Relaxed structures: I41/amd Sn(101) on Pm-3m TbZn(111)

8 cells of Sn(101) on 7 of TbZn(111), with [1-2-1] along [2-31]; the film is strained by −0.2% and −1.6% in the plane and +1.0% along its normal. The learned potential PET-MAD placed the film on the substrate, for up to three pairs of terminations. DFT then relaxed up to 6 Å on each side of the interface, with the rest of the substrate held and the rest of the film rigid, and the same atoms of each slab alone.

The interface (Sn80Tb42Zn42), relaxed in r2SCAN+rVV10:
164
Lattice="-2.5076 13.0297 0 -10.0303 -8.6865 0 0 0 38.4" pbc="T T F"
Zn -10.03 -5.791 6.864
Zn -7.522 -1.448 6.864
Zn -2.507 -1.448 6.864
Zn -10.03 2.895 6.864
Zn -5.015 2.895 6.864
Zn -7.522 7.238 6.864
Zn -2.507 7.238 6.864
Tb -10.029 -2.898 7.514
Tb -5.014 -2.898 7.514
Tb -7.522 1.445 7.514
Tb -2.507 1.445 7.514
Tb -10.029 5.789 7.514
Tb -5.014 5.789 7.514
Tb -2.507 10.132 7.514
Zn -7.525 -4.345 8.441
Zn -10.032 -0.002 8.441
Zn -5.017 -0.002 8.441
Zn -0.002 -0.002 8.441
Zn -7.525 4.341 8.441
Zn -2.509 4.341 8.441
Zn -5.017 8.684 8.441
Tb -10.031 -5.794 9.613
Tb -7.524 -1.45 9.613
Tb -2.508 -1.45 9.613
Tb -10.031 2.893 9.613
Tb -5.016 2.893 9.613
Tb -7.524 7.236 9.613
Tb -2.508 7.236 9.613
Zn -10.029 -2.894 10.603
Zn -5.014 -2.894 10.603
Zn -7.521 1.449 10.603
Zn -2.506 1.449 10.603
Zn -10.029 5.792 10.603
Zn -5.014 5.793 10.603
Zn -2.506 10.136 10.603
Tb -7.523 -4.343 11.634
Tb -10.03 0 11.634
Tb -5.015 0 11.634
Tb 0 0 11.634
Tb -7.523 4.343 11.634
Tb -2.508 4.343 11.634
Tb -5.015 8.686 11.634
Zn -10.08 -5.807 12.574
Zn -2.44 -1.407 12.61
Zn -4.999 2.911 12.552
Zn -7.552 7.244 12.641
Zn -7.543 -1.471 12.661
Zn -10.038 2.888 12.677
Zn -2.493 7.233 12.695
Tb -10.034 -2.852 13.635
Tb -4.978 -2.859 13.551
Tb -7.531 1.368 13.632
Tb -10.078 5.794 13.635
Tb -5.002 5.81 13.587
Tb -2.499 10.123 13.706
Tb -2.517 1.463 13.776
Zn -7.606 4.34 14.607
Zn -2.511 13.016 14.614
Zn -7.329 -4.351 14.707
Zn -10.002 0.022 14.726
Zn -2.588 4.434 14.671
Zn -5.054 8.604 14.812
Zn -5.076 -0.068 15.062
Tb -9.891 -5.543 15.544
Tb -5.194 2.928 15.475
Tb -2.512 -1.564 15.627
Tb -7.515 7.13 15.601
Tb -10.028 2.94 15.678
Tb -7.558 -1.601 15.755
Tb -2.405 7.317 15.774
Zn -4.913 -3.078 16.429
Zn -4.965 5.813 16.494
Zn -3.204 1.149 16.672
Zn -7.419 1.295 16.683
Zn -10.097 5.859 16.743
Zn -2.538 10.365 16.83
Zn -10.047 -2.846 16.969
Tb -0.443 0.537 17.497
Tb -2.705 3.962 17.728
Tb -7.489 4.342 17.782
Tb -5.001 8.515 17.993
Tb -10.059 0.332 18.144
Tb -6.768 -4.498 18.251
Sn -9.746 -5.326 18.529
Tb -5.068 -0.92 18.53
Sn -5.326 2.172 18.455
Sn -10.5 3.326 18.718
Sn -8.029 -1.801 18.824
Sn -2.075 -1.624 18.841
Sn -2.073 6.832 18.88
Sn -5.033 5.709 19.319
Sn -2.777 1.277 19.706
Sn -9.33 5.879 19.809
Sn -7.585 1.014 20.05
Sn -2.486 9.719 20.151
Sn -4.403 -3.549 20.276
Sn -9.711 -8.003 20.526
Sn -8.727 -3.952 20.832
Sn -2.716 4.367 20.765
Sn -7.103 4.13 20.871
Sn -9.992 -1.158 21.319
Sn -4.54 7.863 21.459
Sn -5.336 -1.016 21.768
Sn -6.213 -4.99 22.14
Sn -3.307 11.859 22.524
Sn -4.814 3.433 22.642
Sn -10.599 -5.304 22.705
Sn -2.725 1.197 22.738
Sn -9.244 3.312 22.703
Sn -3.236 -2.734 23.107
Sn -11.175 1.155 23.083
Sn -6.898 1.329 23.073
Sn -10.665 5.904 23.051
Sn -2.228 6.306 23.053
Sn -7.633 -2.289 23.202
Sn -6.421 6.136 23.155
Sn -9.933 -8.511 25.173
Sn -9.306 -4.167 25.173
Sn -4.918 -4.167 25.173
Sn -8.68 0.176 25.173
Sn -4.291 0.176 25.173
Sn -8.053 4.519 25.173
Sn -3.664 4.519 25.173
Sn -3.038 8.862 25.173
Sn -7.115 -6.069 25.947
Sn -10.876 -1.726 25.947
Sn -6.488 -1.726 25.947
Sn -2.1 -1.726 25.947
Sn -10.249 2.617 25.947
Sn -5.861 2.617 25.947
Sn -1.473 2.617 25.947
Sn -5.234 6.96 25.947
Sn -8.806 -7.539 27.969
Sn -8.18 -3.196 27.969
Sn -3.791 -3.195 27.969
Sn -7.553 1.148 27.969
Sn -3.164 1.148 27.969
Sn -6.926 5.491 27.969
Sn -2.538 5.491 27.969
Sn -1.911 9.834 27.969
Sn -10.376 -5.097 28.83
Sn -5.988 -5.097 28.83
Sn -9.749 -0.754 28.83
Sn -5.361 -0.754 28.83
Sn -0.973 -0.754 28.83
Sn -9.123 3.589 28.83
Sn -4.734 3.589 28.83
Sn -4.107 7.932 28.83
Sn -7.804 -6.673 30.747
Sn -7.177 -2.33 30.747
Sn -2.789 -2.33 30.747
Sn -10.939 2.013 30.747
Sn -6.551 2.013 30.747
Sn -2.162 2.013 30.747
Sn -5.924 6.356 30.747
Sn -1.535 6.356 30.747
Sn -9.969 -8.546 31.558
Sn -9.342 -4.203 31.558
Sn -4.954 -4.203 31.558
Sn -8.715 0.14 31.558
Sn -4.327 0.14 31.558
Sn -8.088 4.483 31.558
Sn -3.7 4.483 31.558
Sn -3.073 8.827 31.558

The strained slab of I41/amd Sn(101) alone (Sn80), relaxed in r2SCAN+rVV10:
80
Lattice="-2.5076 13.0297 0 -10.0303 -8.6865 0 0 0 25.6" pbc="T T F"
Sn -7.081 -6.102 6.767
Sn -10.843 -1.759 6.767
Sn -6.454 -1.759 6.767
Sn -2.066 -1.759 6.767
Sn -10.216 2.584 6.767
Sn -5.828 2.584 6.767
Sn -1.439 2.584 6.767
Sn -5.201 6.927 6.767
Sn -9.249 -7.988 7.625
Sn -8.622 -3.644 7.625
Sn -4.234 -3.644 7.625
Sn -7.995 0.699 7.625
Sn -3.607 0.699 7.625
Sn -7.368 5.042 7.625
Sn -2.98 5.042 7.625
Sn -2.353 9.385 7.625
Sn -10.457 -5.209 9.487
Sn -6.069 -5.209 9.487
Sn -9.83 -0.866 9.487
Sn -5.442 -0.866 9.487
Sn -1.054 -0.866 9.487
Sn -9.204 3.477 9.487
Sn -4.815 3.477 9.487
Sn -4.188 7.821 9.487
Sn -8.25 -7.104 10.424
Sn -7.623 -2.761 10.424
Sn -3.235 -2.761 10.424
Sn -11.385 1.582 10.424
Sn -6.997 1.582 10.424
Sn -2.608 1.582 10.424
Sn -6.37 5.925 10.424
Sn -1.981 5.925 10.424
Sn -9.947 -8.562 12.416
Sn -9.32 -4.219 12.416
Sn -4.932 -4.219 12.416
Sn -8.693 0.124 12.416
Sn -4.305 0.124 12.416
Sn -8.066 4.467 12.416
Sn -3.678 4.467 12.416
Sn -3.051 8.81 12.416
Sn -7.129 -6.121 13.19
Sn -10.89 -1.778 13.19
Sn -6.502 -1.778 13.19
Sn -2.114 -1.778 13.19
Sn -10.263 2.565 13.19
Sn -5.875 2.565 13.19
Sn -1.487 2.565 13.19
Sn -5.248 6.908 13.19
Sn -8.82 -7.591 15.212
Sn -8.193 -3.247 15.212
Sn -3.805 -3.247 15.212
Sn -7.566 1.096 15.212
Sn -3.178 1.096 15.212
Sn -6.94 5.439 15.212
Sn -2.551 5.439 15.212
Sn -1.924 9.782 15.212
Sn -10.39 -5.149 16.073
Sn -6.002 -5.149 16.073
Sn -9.763 -0.806 16.073
Sn -5.375 -0.806 16.073
Sn -0.987 -0.806 16.073
Sn -9.136 3.537 16.073
Sn -4.748 3.537 16.073
Sn -4.121 7.88 16.073
Sn -7.818 -6.725 17.99
Sn -7.191 -2.382 17.99
Sn -2.803 -2.382 17.99
Sn -10.952 1.961 17.99
Sn -6.564 1.961 17.99
Sn -2.176 1.961 17.99
Sn -5.937 6.304 17.99
Sn -1.549 6.304 17.99
Sn -9.983 -8.598 18.801
Sn -9.356 -4.255 18.801
Sn -4.968 -4.255 18.801
Sn -8.729 0.088 18.801
Sn -4.341 0.088 18.801
Sn -8.102 4.432 18.801
Sn -3.714 4.432 18.801
Sn -3.087 8.775 18.801

The interface (Sn80Tb42Zn42), relaxed in r2SCAN+rVV10:
164
Lattice="-2.5076 13.0297 0 -10.0303 -8.6865 0 0 0 38.4" pbc="T T F"
Tb -7.526 -4.346 6.894
Tb -10.034 -0.002 6.894
Tb -5.018 -0.002 6.894
Tb -0.003 -0.002 6.894
Tb -7.526 4.341 6.894
Tb -2.511 4.341 6.894
Tb -5.018 8.684 6.894
Zn -10.031 -5.794 7.782
Zn -7.524 -1.451 7.782
Zn -2.509 -1.451 7.782
Zn -10.031 2.892 7.782
Zn -5.016 2.892 7.782
Zn -7.524 7.236 7.782
Zn -2.509 7.236 7.782
Tb -10.028 -2.898 8.833
Tb -5.013 -2.898 8.833
Tb -7.52 1.445 8.833
Tb -2.505 1.445 8.833
Tb -10.028 5.789 8.833
Tb -5.013 5.789 8.833
Tb -2.505 10.132 8.833
Zn -7.52 -4.343 9.857
Zn -10.028 0.001 9.857
Zn -5.013 0.001 9.857
Zn -12.535 4.344 9.857
Zn -7.52 4.344 9.857
Zn -2.505 4.344 9.857
Zn -5.013 8.687 9.857
Tb -10.031 -5.793 10.908
Tb -7.524 -1.45 10.908
Tb -2.509 -1.45 10.908
Tb -10.031 2.893 10.908
Tb -5.016 2.893 10.908
Tb -7.524 7.237 10.908
Tb -2.509 7.237 10.908
Zn -10.03 -2.896 11.918
Zn -5.015 -2.896 11.918
Zn -7.523 1.448 11.918
Zn -2.508 1.448 11.918
Zn -10.03 5.791 11.918
Zn -5.015 5.791 11.918
Zn -2.508 10.134 11.918
Tb -7.524 -4.333 12.834
Tb -10.025 0.013 12.923
Tb -5.018 0.017 12.896
Tb -12.532 4.333 12.929
Tb -7.521 4.301 12.945
Tb -2.518 4.333 12.899
Tb -5.012 8.697 12.905
Zn -10.034 2.884 13.931
Zn -9.991 -5.772 14.034
Zn -7.562 -1.476 14.042
Zn -2.555 -1.428 14.008
Zn -2.499 7.217 14.031
Zn -7.501 7.273 14.046
Zn -5.021 2.874 14.065
Tb -5.093 -2.902 14.819
Tb -9.988 5.805 14.845
Tb -10.064 -2.911 14.877
Tb -2.442 1.489 14.915
Tb -5.03 5.791 14.873
Tb -2.552 10.11 14.872
Tb -7.489 1.391 14.96
Zn -7.623 -4.301 15.802
Zn -4.936 -0.08 15.883
Zn -10.203 -0.144 15.967
Zn -7.352 4.349 16.037
Zn -12.434 4.414 15.976
Zn -2.435 4.454 15.973
Zn -5.348 8.659 15.974
Tb -9.9 2.854 16.996
Tb -2.227 -1.595 17.131
Tb -10.024 -5.663 17.274
Tb -7.448 -1.602 17.273
Tb -4.79 2.87 17.309
Tb -2.97 7.289 17.27
Tb -7.918 7.364 17.275
Zn -4.733 -2.843 17.624
Zn -10.346 -2.616 17.693
Zn -5.607 5.736 17.701
Zn -10.274 5.63 17.758
Zn -2.18 10.146 17.824
Zn -2.324 1.269 17.881
Zn -7.343 1.55 17.992
Sn -4.848 -0.074 18.707
Sn -9.747 0.136 18.75
Sn -12.481 4.328 18.981
Sn -7.928 4.486 19.029
Sn -3.893 4.978 19.677
Sn -3.876 9.282 19.697
Sn -5.845 -3.696 19.848
Sn -9.78 -3.93 19.934
Sn -5.97 7.305 19.939
Sn -7.653 -5.94 19.972
Sn -2.008 2.793 20.061
Sn -10.333 2.709 20.349
Sn -1.619 7.145 20.272
Sn -2.671 -1.172 20.415
Sn -5.968 2.65 20.374
Sn -7.271 -1.018 20.483
Sn -9.328 -7.351 21.994
Sn -7.458 5.749 22.067
Sn -2.391 10.098 22.168
Sn -4.307 -2.91 22.26
Sn -8.031 1.489 22.285
Sn -3.562 1.513 22.303
Sn -8.638 -2.926 22.441
Sn -3.053 5.745 22.497
Sn -10.236 -0.451 23.081
Sn -5.759 -0.45 23.134
Sn -1.381 -0.507 23.132
Sn -0.755 3.782 23.133
Sn -5.308 3.977 23.141
Sn -6.384 -4.872 23.183
Sn -9.632 4.032 23.17
Sn -4.571 8.249 23.155
Sn -8.177 -6.227 25.159
Sn -7.55 -1.883 25.159
Sn -3.162 -1.883 25.159
Sn -11.312 2.46 25.159
Sn -6.924 2.46 25.159
Sn -2.535 2.46 25.159
Sn -6.297 6.803 25.159
Sn -1.908 6.803 25.159
Sn -9.747 -3.785 25.932
Sn -5.359 -3.785 25.932
Sn -9.12 0.558 25.932
Sn -4.732 0.558 25.932
Sn -0.344 0.558 25.932
Sn -8.493 4.901 25.932
Sn -4.105 4.901 25.932
Sn -3.478 9.244 25.932
Sn -7.051 -5.255 27.955
Sn -10.812 -0.912 27.955
Sn -6.424 -0.912 27.955
Sn -2.035 -0.911 27.955
Sn -10.185 3.432 27.955
Sn -5.797 3.432 27.955
Sn -1.409 3.432 27.955
Sn -5.17 7.775 27.955
Sn -9.247 -7.157 28.816
Sn -8.62 -2.813 28.816
Sn -4.232 -2.813 28.816
Sn -7.994 1.53 28.816
Sn -3.605 1.53 28.816
Sn -7.367 5.873 28.816
Sn -2.978 5.873 28.816
Sn -2.352 10.216 28.816
Sn -10.437 -4.39 30.733
Sn -6.048 -4.389 30.733
Sn -9.81 -0.046 30.733
Sn -5.421 -0.046 30.733
Sn -1.033 -0.046 30.733
Sn -9.183 4.297 30.733
Sn -4.795 4.297 30.733
Sn -4.168 8.64 30.733
Sn -8.213 -6.262 31.544
Sn -7.586 -1.919 31.544
Sn -3.198 -1.919 31.544
Sn -11.348 2.424 31.544
Sn -6.959 2.424 31.544
Sn -2.571 2.424 31.544
Sn -6.332 6.767 31.544
Sn -1.944 6.767 31.544
